Relaxed structures: P63/mmc Hf(0001) on P-4m2 Ga2AsP(112) [zincblende (110)]

10 cells of Hf(0001) on 2 of Ga2AsP(112), with [1-100] along [1-10]; the film is strained by +0.4% and −1.4% in the plane and +0.2% along its normal. The learned potential PET-MAD placed the film on the substrate, for up to three pairs of terminations. DFT then relaxed up to 6 Å on each side of the interface, with the rest of the substrate held and the rest of the film rigid, and the same atoms of each slab alone.

The interface (As24Ga48Hf50P24), relaxed in r2SCAN+rVV10:
146
Lattice="5.5327 0 0 0 15.6892 0 0 0 48" pbc="T T F"
As 2.957 5.832 6.944
As 2.957 13.676 6.944
P 2.917 1.844 7.066
P 2.917 9.689 7.066
Ga 1.821 3.817 7.62
Ga 1.821 11.661 7.62
Ga 1.735 7.78 7.656
Ga 1.735 15.625 7.656
Ga 4.163 1.84 9.085
Ga 4.126 5.849 9.122
Ga 4.163 9.684 9.085
Ga 4.126 13.693 9.122
As 5.525 3.853 9.175
P 5.53 7.756 9.214
As 5.525 11.698 9.175
P 5.53 15.601 9.214
As 2.796 1.891 11.129
P 2.787 5.8 11.122
Ga 1.411 7.736 11.136
As 2.796 9.735 11.129
P 2.787 13.644 11.122
Ga 1.411 15.581 11.136
Ga 1.387 3.877 11.181
Ga 1.387 11.722 11.181
Ga 4.15 1.915 13.135
P 0 3.842 13.1
Ga 4.15 5.769 13.066
As 0 7.764 13.1
Ga 4.15 9.76 13.135
P 0 11.687 13.1
Ga 4.15 13.613 13.066
As 0 15.609 13.1
Ga 1.383 3.817 15.027
Ga 1.383 11.662 15.027
P 2.766 1.891 15.062
As 2.766 5.813 15.062
Ga 1.383 7.809 15.096
P 2.766 9.735 15.062
As 2.766 13.658 15.062
Ga 1.383 15.653 15.096
Ga 4.15 1.866 16.988
As 0 3.862 17.023
P 0 7.784 17.023
Ga 4.15 9.711 16.988
As 0 11.707 17.023
P 0 15.629 17.023
Ga 4.15 5.858 17.057
Ga 4.15 13.702 17.057
Ga 1.383 7.76 18.949
Ga 1.383 15.604 18.949
As 2.766 1.911 18.984
Ga 1.383 3.907 19.018
P 2.766 5.833 18.984
As 2.766 9.756 18.984
Ga 1.383 11.751 19.018
P 2.766 13.678 18.984
P 0 3.882 20.945
Ga 4.15 5.809 20.91
As 0 7.804 20.945
P 0 11.727 20.945
Ga 4.15 13.653 20.91
As 0 15.649 20.945
Ga 4.15 1.956 20.979
Ga 4.15 9.8 20.979
Ga 1.383 0.004 22.94
P 2.766 1.931 22.906
Ga 1.383 3.858 22.872
As 2.766 5.853 22.906
Ga 1.383 7.849 22.94
P 2.766 9.776 22.906
Ga 1.383 11.702 22.872
As 2.766 13.698 22.906
Ga 4.153 1.899 24.808
Ga 4.174 9.742 24.8
As 5.511 3.894 24.886
Ga 4.147 5.889 24.887
P 5.529 7.822 24.878
As 0.036 11.73 24.887
Ga 4.193 13.729 24.862
P 0.001 15.657 24.875
As 2.653 1.944 26.704
P 2.647 5.848 26.718
Ga 1.352 7.814 26.83
As 2.865 9.757 26.823
Ga 1.513 11.783 26.829
P 2.866 13.72 26.796
Ga 1.369 15.582 26.817
Ga 1.235 3.932 26.977
Ga 3.632 1.961 28.841
Ga 3.586 5.851 28.806
Ga 4.039 13.56 28.847
Ga 4.162 9.941 28.875
P 0.472 11.802 28.929
P 5.519 3.896 29.035
As 0.335 7.774 29.077
As 0.378 15.64 29.068
Hf 1.862 10.18 30.864
Hf 1.864 13.346 30.885
Hf 1.98 3.917 30.989
Hf 2.043 0.81 31.087
Hf 4.832 2.285 31.108
Hf 4.817 5.552 31.073
Hf 2.038 7.029 31.095
Hf 4.479 11.754 31.079
Hf 4.542 8.642 31.231
Hf 4.544 14.89 31.201
Hf 0.901 11.759 33.394
Hf 3.725 3.926 33.474
Hf 0.991 5.477 33.54
Hf 0.993 8.647 33.465
Hf 0.987 14.887 33.463
Hf 3.741 0.832 33.601
Hf 1.007 2.358 33.55
Hf 3.74 6.999 33.6
Hf 3.608 10.209 33.566
Hf 3.623 13.326 33.567
Hf 1.907 0.781 36.062
Hf 4.673 2.35 36.062
Hf 1.907 3.919 36.062
Hf 4.673 5.487 36.062
Hf 1.907 7.056 36.062
Hf 4.673 8.625 36.062
Hf 1.907 10.194 36.062
Hf 4.673 11.763 36.062
Hf 1.907 13.332 36.062
Hf 4.673 14.901 36.062
Hf 3.718 0.777 38.624
Hf 0.952 2.345 38.624
Hf 3.718 3.914 38.624
Hf 0.952 5.483 38.624
Hf 3.718 7.052 38.624
Hf 0.952 8.621 38.624
Hf 3.718 10.19 38.624
Hf 0.952 11.759 38.624
Hf 3.718 13.328 38.624
Hf 0.952 14.897 38.624
Hf 1.896 0.776 41.052
Hf 4.662 2.345 41.052
Hf 1.896 3.914 41.052
Hf 4.662 5.483 41.052
Hf 1.896 7.052 41.052
Hf 4.662 8.621 41.052
Hf 1.896 10.19 41.052
Hf 4.662 11.758 41.052
Hf 1.896 13.327 41.052
Hf 4.662 14.896 41.052

The strained slab of P63/mmc Hf(0001) alone (Hf50), relaxed in r2SCAN+rVV10:
50
Lattice="5.5327 0 0 0 15.6892 0 0 0 23.04" pbc="T T F"
Hf 1.897 0.786 6.584
Hf 4.662 2.355 6.583
Hf 1.896 3.924 6.583
Hf 4.662 5.493 6.584
Hf 1.897 7.062 6.583
Hf 4.661 8.631 6.583
Hf 1.897 10.201 6.583
Hf 4.662 11.769 6.583
Hf 1.896 13.338 6.582
Hf 4.662 14.907 6.584
Hf 3.712 0.787 8.955
Hf 0.945 2.356 8.954
Hf 3.712 3.924 8.955
Hf 0.946 5.494 8.954
Hf 3.712 7.063 8.955
Hf 0.945 8.631 8.954
Hf 3.712 10.2 8.955
Hf 0.945 11.77 8.954
Hf 3.711 13.338 8.954
Hf 0.946 14.906 8.954
Hf 1.909 0.789 11.523
Hf 4.676 2.358 11.523
Hf 1.909 3.926 11.523
Hf 4.676 5.495 11.523
Hf 1.909 7.064 11.523
Hf 4.676 8.633 11.523
Hf 1.909 10.202 11.523
Hf 4.676 11.771 11.523
Hf 1.909 13.34 11.523
Hf 4.676 14.909 11.523
Hf 3.72 0.785 14.086
Hf 0.954 2.353 14.086
Hf 3.72 3.922 14.086
Hf 0.954 5.491 14.086
Hf 3.72 7.06 14.086
Hf 0.954 8.629 14.086
Hf 3.72 10.198 14.086
Hf 0.954 11.767 14.086
Hf 3.72 13.336 14.086
Hf 0.954 14.905 14.086
Hf 1.898 0.784 16.514
Hf 4.665 2.353 16.514
Hf 1.898 3.922 16.514
Hf 4.665 5.491 16.514
Hf 1.898 7.06 16.514
Hf 4.665 8.629 16.514
Hf 1.898 10.198 16.514
Hf 4.665 11.767 16.514
Hf 1.898 13.335 16.514
Hf 4.665 14.904 16.514
